Relaxed structures from a DFT study of one Ga atom on free-standing pristine monolayer GaSe

They can include metastable forms and reference structures, such as a clean host or a free molecule. Learned potentials proposed many of the starting structures, and made any amorphous part.

A slab (Ga33Se32, net moment 1 μB), relaxed in r2SCAN+rVV10:
65
Lattice="15.0029 0 0 -7.5014 12.9929 0 0 0 19" pbc="T T F"
Se 1.873 1.081 6.137
Se 5.631 1.076 6.111
Se 9.364 1.074 6.107
Se 13.122 1.082 6.135
Se -0.002 4.331 6.133
Se 3.747 4.339 6.111
Se 7.499 4.33 6.12
Se 11.252 4.341 6.108
Se -1.878 7.578 6.124
Se 1.873 7.578 6.125
Se 5.611 7.573 6.106
Se 9.386 7.574 6.106
Se -3.752 10.826 6.133
Se -0.002 10.827 6.125
Se 3.748 10.826 6.135
Se 7.498 10.821 6.131
Ga -0.006 2.164 7.279
Ga 3.762 2.172 7.283
Ga 7.5 2.162 7.274
Ga 11.231 2.174 7.281
Ga -1.885 5.415 7.281
Ga 1.88 5.415 7.282
Ga 5.622 5.415 7.273
Ga 9.378 5.415 7.272
Ga 7.498 8.639 7.28
Ga -3.755 8.654 7.281
Ga -0.003 8.661 7.288
Ga 3.751 8.653 7.282
Ga -5.632 11.905 7.279
Ga -1.873 11.914 7.282
Ga 1.867 11.915 7.282
Ga 5.626 11.908 7.281
Ga -0.004 2.181 9.711
Ga 3.777 2.182 9.729
Ga 7.502 2.166 9.705
Ga 11.23 2.18 9.728
Ga -1.888 5.419 9.714
Ga 1.884 5.419 9.715
Ga 5.626 5.416 9.705
Ga 9.376 5.414 9.703
Ga 7.502 8.642 9.728
Ga -3.754 8.65 9.714
Ga -0.001 8.662 9.723
Ga 3.752 8.65 9.714
Ga -5.619 11.899 9.712
Ga -1.869 11.917 9.715
Ga 1.865 11.918 9.715
Ga 5.617 11.903 9.715
Se 1.842 1.065 10.895
Se 5.641 1.083 10.88
Se 9.362 1.084 10.88
Se 13.163 1.062 10.907
Se -0.002 4.335 10.873
Se 3.758 4.346 10.88
Se 7.5 4.331 10.864
Se 11.241 4.346 10.879
Se -1.882 7.577 10.88
Se 1.88 7.576 10.88
Se 5.62 7.567 10.878
Se 9.382 7.565 10.877
Se -3.75 10.825 10.872
Se -0.002 10.834 10.88
Se 3.746 10.826 10.871
Se 7.5 10.872 10.914
Ga 0.021 0.035 12.894

A slab (Ga33Se32, net moment 1 μB), relaxed in r2SCAN+rVV10:
65
Lattice="15.0029 0 0 -7.5014 12.9929 0 0 0 19" pbc="T T F"
Se 9.358 1.07 6.148
Se 13.106 1.072 6.134
Se 3.765 4.341 6.128
Se 7.51 4.295 6.094
Se 11.242 4.318 6.144
Se -1.9 7.574 6.146
Se 5.598 7.607 6.094
Se 9.351 7.566 6.142
Se -3.768 10.811 6.146
Se 3.73 10.819 6.148
Se 7.484 10.827 6.144
Se 1.876 1.087 6.171
Se 5.605 1.07 6.165
Se 0.003 4.331 6.171
Se 1.853 7.569 6.165
Se -0.022 10.816 6.154
Ga -0.025 2.153 7.282
Ga 3.753 2.2 7.311
Ga 7.489 2.165 7.3
Ga 11.232 2.154 7.301
Ga -1.893 5.407 7.304
Ga 1.906 5.401 7.311
Ga 5.668 5.439 7.291
Ga 9.345 5.391 7.287
Ga -3.78 8.646 7.304
Ga 7.465 8.648 7.287
Ga -0.027 8.652 7.311
Ga 3.743 8.654 7.3
Ga -5.641 11.9 7.304
Ga -1.899 11.893 7.311
Ga 1.858 11.901 7.311
Ga 5.605 11.901 7.301
Ga -0.06 2.132 9.707
Ga 3.744 2.183 9.746
Ga 7.483 2.167 9.733
Ga 11.217 2.151 9.735
Ga -1.962 5.415 9.742
Ga 1.886 5.401 9.747
Ga 5.554 5.374 9.741
Ga 9.313 5.395 9.718
Ga -3.786 8.643 9.736
Ga -0.034 8.647 9.741
Ga 3.742 8.647 9.733
Ga 7.452 8.619 9.718
Ga -5.67 11.836 9.742
Ga -1.906 11.89 9.741
Ga 1.846 11.895 9.744
Ga 5.594 11.889 9.734
Se 1.842 1.073 10.87
Se 5.605 1.072 10.891
Se 9.35 1.072 10.898
Se 13.098 1.067 10.905
Se -0.026 4.308 10.871
Se 7.468 4.32 10.897
Se 11.192 4.317 10.892
Se -1.911 7.569 10.907
Se 1.854 7.568 10.891
Se 5.598 7.558 10.897
Se 9.339 7.559 10.881
Se -3.778 10.804 10.907
Se -0.035 10.809 10.905
Se 3.727 10.812 10.898
Se 7.457 10.784 10.892
Se 3.625 4.26 11.043
Ga 1.538 3.052 12.906

A slab (Ga33Se32, net moment 1 μB), relaxed in r2SCAN+rVV10:
65
Lattice="15.0029 0 0 -7.5014 12.9929 0 0 0 19" pbc="T T F"
Se 5.615 1.055 6.136
Se 9.363 1.054 6.148
Se -0.047 4.324 6.127
Se 7.48 4.302 6.144
Se 11.211 4.278 6.094
Se 9.37 7.549 6.144
Se -1.879 7.59 6.094
Se 5.618 7.558 6.146
Se -3.766 10.809 6.145
Se -0.011 10.803 6.149
Se 7.487 10.794 6.147
Se 1.843 1.07 6.172
Se 13.117 1.054 6.166
Se 3.715 4.314 6.172
Se 1.866 7.553 6.166
Se 3.74 10.8 6.154
Ga 3.742 2.136 7.283
Ga 7.489 2.138 7.301
Ga 11.232 2.148 7.301
Ga -0.035 2.184 7.312
Ga -1.949 5.422 7.292
Ga 1.812 5.384 7.312
Ga 5.611 5.391 7.303
Ga 9.377 5.374 7.288
Ga -3.745 8.631 7.288
Ga -0.024 8.637 7.301
Ga 3.746 8.636 7.311
Ga 7.498 8.63 7.305
Ga -5.643 11.883 7.304
Ga -1.887 11.884 7.302
Ga 1.861 11.885 7.312
Ga 5.617 11.877 7.312
Ga 3.779 2.115 9.707
Ga 7.504 2.132 9.735
Ga -0.025 2.168 9.747
Ga 11.239 2.15 9.735
Ga -1.834 5.356 9.742
Ga 1.833 5.385 9.747
Ga 5.683 5.399 9.741
Ga 9.408 5.377 9.719
Ga -3.732 8.601 9.719
Ga -0.023 8.629 9.734
Ga 3.753 8.631 9.741
Ga 7.505 8.626 9.737
Ga -5.614 11.819 9.742
Ga -1.875 11.873 9.735
Ga 1.873 11.878 9.744
Ga 5.626 11.875 9.742
Se 5.623 1.05 10.905
Se 1.876 1.056 10.87
Se 9.371 1.055 10.899
Se 13.117 1.056 10.892
Se 3.747 4.293 10.87
Se 7.529 4.299 10.893
Se 11.254 4.303 10.899
Se -1.879 7.54 10.899
Se 9.383 7.542 10.882
Se 1.866 7.551 10.891
Se 5.629 7.553 10.907
Se -3.738 10.767 10.893
Se -0.008 10.794 10.899
Se 3.753 10.793 10.905
Se 7.498 10.787 10.907
Se 0.098 4.244 11.047
Ga 2.181 3.037 12.906

A slab (Ga33Se32, net moment 1 μB), relaxed in r2SCAN+rVV10:
65
Lattice="15.0029 0 0 -7.5014 12.9929 0 0 0 19" pbc="T T F"
Se 1.881 1.159 6.323
Se 13.119 1.158 6.324
Se 5.626 1.096 6.415
Se 9.374 1.096 6.416
Se -0.002 4.375 6.443
Se 3.77 4.393 6.413
Se 7.5 4.362 6.425
Se 11.23 4.393 6.413
Se -3.725 10.808 6.365
Se -0.001 10.833 6.416
Se 3.723 10.808 6.367
Se -1.898 7.604 6.454
Se 1.895 7.604 6.454
Se 5.726 7.671 6.714
Se 9.274 7.671 6.715
Se 7.5 10.844 6.654
Ga -0.001 2.18 7.536
Ga 3.746 2.208 7.537
Ga 11.254 2.208 7.538
Ga -5.519 12.015 7.511
Ga 5.517 12.015 7.513
Ga 7.5 2.188 7.571
Ga -1.894 5.439 7.599
Ga 1.891 5.439 7.599
Ga 5.641 5.404 7.643
Ga 9.359 5.403 7.643
Ga -0.001 8.677 7.593
Ga -1.883 11.911 7.562
Ga 1.881 11.911 7.562
Ga -3.735 8.709 7.658
Ga 3.732 8.708 7.658
Ga 7.5 8.804 8.055
Ga -5.409 12.043 9.913
Ga 5.407 12.042 9.915
Ga -0.001 2.165 9.975
Ga 3.75 2.188 9.973
Ga 7.5 2.166 10.003
Ga 11.249 2.189 9.973
Ga -1.89 5.42 10.029
Ga 1.886 5.42 10.029
Ga -0.001 8.662 10.026
Ga -1.878 11.896 9.998
Ga 1.875 11.896 9.999
Ga 5.605 5.323 10.056
Ga 9.395 5.324 10.057
Ga -3.731 8.678 10.085
Ga 3.728 8.677 10.086
Ga 7.499 8.541 10.586
Ga 7.502 11.272 10.89
Se 5.613 1.079 11.13
Se 9.387 1.08 11.131
Se -0.002 4.323 11.145
Se 1.893 1.137 11.167
Se 13.107 1.138 11.168
Se 3.721 4.287 11.204
Se 7.5 4.286 11.228
Se 11.279 4.287 11.205
Se -1.852 7.578 11.209
Se 1.849 7.577 11.209
Se -0.001 10.836 11.165
Se -3.727 10.854 11.23
Se 3.724 10.854 11.231
Se 5.477 7.412 11.286
Se 9.522 7.414 11.285
Se 7.496 9.904 12.677

A slab (Ga33Se32, net moment 1 μB), relaxed in r2SCAN+rVV10:
65
Lattice="15.0029 0 0 -7.5014 12.9929 0 0 0 19" pbc="T T F"
Se 9.434 7.541 6.322
Se -3.686 10.801 6.323
Se 1.867 1.12 6.364
Se 5.634 1.083 6.413
Se 9.4 1.072 6.423
Se 3.751 4.333 6.414
Se 7.508 4.328 6.412
Se 11.291 4.288 6.411
Se -1.841 7.562 6.441
Se 5.592 7.571 6.364
Se 0.06 10.82 6.412
Se 0.007 4.306 6.451
Se 1.903 7.59 6.451
Se 13.152 0.954 6.714
Se 7.51 10.825 6.652
Se 3.876 10.875 6.714
Ga 9.41 5.4 7.535
Ga 7.534 8.521 7.511
Ga -3.742 8.66 7.534
Ga -1.844 11.892 7.535
Ga -5.487 11.956 7.511
Ga 3.744 2.164 7.56
Ga 7.517 2.159 7.569
Ga 11.23 2.162 7.641
Ga -1.866 5.392 7.597
Ga 1.884 5.412 7.591
Ga 5.626 5.424 7.559
Ga 0.027 8.669 7.597
Ga 1.87 11.935 7.643
Ga 0.045 2.163 7.656
Ga 3.778 8.628 7.656
Ga 5.745 11.844 8.055
Ga 7.503 8.412 9.913
Ga -5.405 12.039 9.913
Ga 3.734 2.177 9.996
Ga 7.498 2.17 10
Ga -1.88 5.405 10.027
Ga 1.871 5.419 10.024
Ga 5.611 5.426 9.995
Ga 9.391 5.407 9.971
Ga -3.754 8.667 9.973
Ga 0.008 8.675 10.028
Ga -1.86 11.905 9.971
Ga 0.02 2.182 10.083
Ga 11.179 2.235 10.055
Ga 3.749 8.64 10.083
Ga 1.784 11.944 10.056
Ga 5.518 11.976 10.587
Ga 7.884 10.61 10.892
Se 5.614 1.08 11.129
Se 7.5 4.348 11.129
Se -1.886 7.588 11.144
Se 1.907 1.097 11.228
Se 9.334 1.111 11.227
Se 3.754 4.332 11.163
Se 0.007 4.359 11.208
Se 11.223 4.384 11.202
Se 5.632 7.549 11.228
Se 9.411 7.54 11.166
Se 1.858 7.564 11.208
Se -3.697 10.821 11.167
Se -0.057 10.831 11.202
Se 13.051 1.3 11.282
Se 3.529 10.787 11.284
Se 6.702 11.306 12.678

A slab (Ga33Se32, net moment 1 μB), relaxed in r2SCAN+rVV10:
65
Lattice="15.0029 0 0 -7.5014 12.9929 0 0 0 19" pbc="T T F"
Se 1.843 1.161 7.039
Se -3.703 10.774 7.016
Se 5.589 1.101 7.149
Se 9.345 1.074 7.133
Se 13.09 1.073 7.125
Se -0.035 4.333 7.14
Se 3.713 4.344 7.13
Se 7.456 4.327 7.146
Se 11.218 4.318 7.131
Se -1.894 7.549 7.1
Se 1.835 7.574 7.15
Se 5.574 7.567 7.133
Se -0.011 10.816 7.111
Se 3.708 10.808 7.139
Se 7.409 10.786 7.083
Se 9.316 7.556 7.155
Ga -5.607 11.903 8.02
Ga -0.037 2.162 8.275
Ga 3.716 2.172 8.315
Ga 7.481 2.164 8.3
Ga 11.219 2.155 8.293
Ga -1.913 5.412 8.291
Ga 1.845 5.409 8.302
Ga 5.576 5.416 8.302
Ga 9.343 5.384 8.301
Ga -3.787 8.637 8.255
Ga 3.715 8.645 8.306
Ga 7.459 8.636 8.339
Ga -0.051 8.658 8.283
Ga -1.899 11.913 8.258
Ga 1.838 11.899 8.292
Ga 5.577 11.904 8.285
Ga -5.882 10.414 10.089
Ga -4.591 12.748 10.177
Ga 11.243 2.14 10.725
Ga -0.005 2.151 10.709
Ga 7.498 2.166 10.729
Ga -1.913 5.406 10.723
Ga 1.827 5.422 10.736
Ga 5.57 5.405 10.739
Ga 9.349 5.369 10.729
Ga -3.781 8.597 10.683
Ga 3.683 8.648 10.743
Ga -0.067 8.664 10.718
Ga -1.856 11.926 10.687
Ga 1.845 11.898 10.724
Ga 5.605 11.866 10.714
Ga 3.748 2.3 10.772
Ga 7.314 8.519 10.8
Se -3.802 10.838 11.794
Se 13.127 1.05 11.862
Se 5.615 1.101 11.875
Se 9.364 1.07 11.886
Se 1.868 1.158 11.911
Se -0.046 4.318 11.872
Se 7.462 4.322 11.89
Se 11.23 4.302 11.887
Se 9.325 7.533 11.874
Se -1.914 7.557 11.902
Se 1.794 7.587 11.887
Se 7.417 10.738 11.88
Se -0.022 10.823 11.893
Se 3.71 10.82 11.882
Se 3.709 4.408 11.957
Se 5.479 7.503 11.984

A slab (Ga33Se32, net moment 1 μB), relaxed in r2SCAN+rVV10:
65
Lattice="15.0029 0 0 -7.5014 12.9929 0 0 0 19" pbc="T T F"
Se 5.472 7.499 7.014
Se 5.617 1.103 7.129
Se 9.365 1.071 7.119
Se 13.128 1.05 7.142
Se 1.866 1.159 7.086
Se -0.046 4.318 7.134
Se 7.463 4.324 7.112
Se 11.231 4.303 7.116
Se 3.709 4.401 7.051
Se 9.325 7.535 7.131
Se -1.914 7.56 7.101
Se 1.794 7.586 7.115
Se 7.421 10.737 7.131
Se -0.02 10.824 7.111
Se 3.71 10.82 7.12
Se -3.795 10.843 7.207
Ga 3.747 2.291 8.236
Ga 7.305 8.514 8.2
Ga 11.244 2.141 8.279
Ga -0.005 2.151 8.296
Ga 7.5 2.168 8.275
Ga -1.913 5.408 8.28
Ga 1.827 5.422 8.268
Ga 5.571 5.404 8.263
Ga 9.35 5.37 8.273
Ga -3.781 8.601 8.322
Ga 3.682 8.648 8.259
Ga -0.067 8.665 8.284
Ga -1.853 11.929 8.316
Ga 1.847 11.899 8.28
Ga 5.605 11.866 8.289
Ga -4.616 12.727 8.806
Ga -5.886 10.386 8.935
Ga -0.035 2.162 10.729
Ga 3.714 2.172 10.69
Ga 7.481 2.165 10.704
Ga 11.22 2.158 10.711
Ga -1.914 5.414 10.713
Ga 1.845 5.411 10.702
Ga 5.577 5.419 10.701
Ga 9.344 5.384 10.702
Ga 3.715 8.645 10.697
Ga 7.459 8.634 10.661
Ga -0.05 8.658 10.72
Ga -1.898 11.914 10.746
Ga 1.84 11.9 10.712
Ga 5.575 11.905 10.717
Ga -3.787 8.637 10.75
Ga -5.602 11.915 10.984
Se 9.316 7.555 11.848
Se 5.589 1.102 11.855
Se 9.345 1.075 11.871
Se 13.091 1.075 11.878
Se -0.036 4.334 11.862
Se 3.715 4.346 11.872
Se 7.456 4.328 11.857
Se 11.218 4.319 11.874
Se -1.893 7.551 11.905
Se 1.836 7.575 11.854
Se 5.573 7.568 11.871
Se -0.011 10.817 11.892
Se 3.708 10.808 11.865
Se 7.413 10.788 11.913
Se 1.844 1.167 11.972
Se -3.704 10.776 11.986
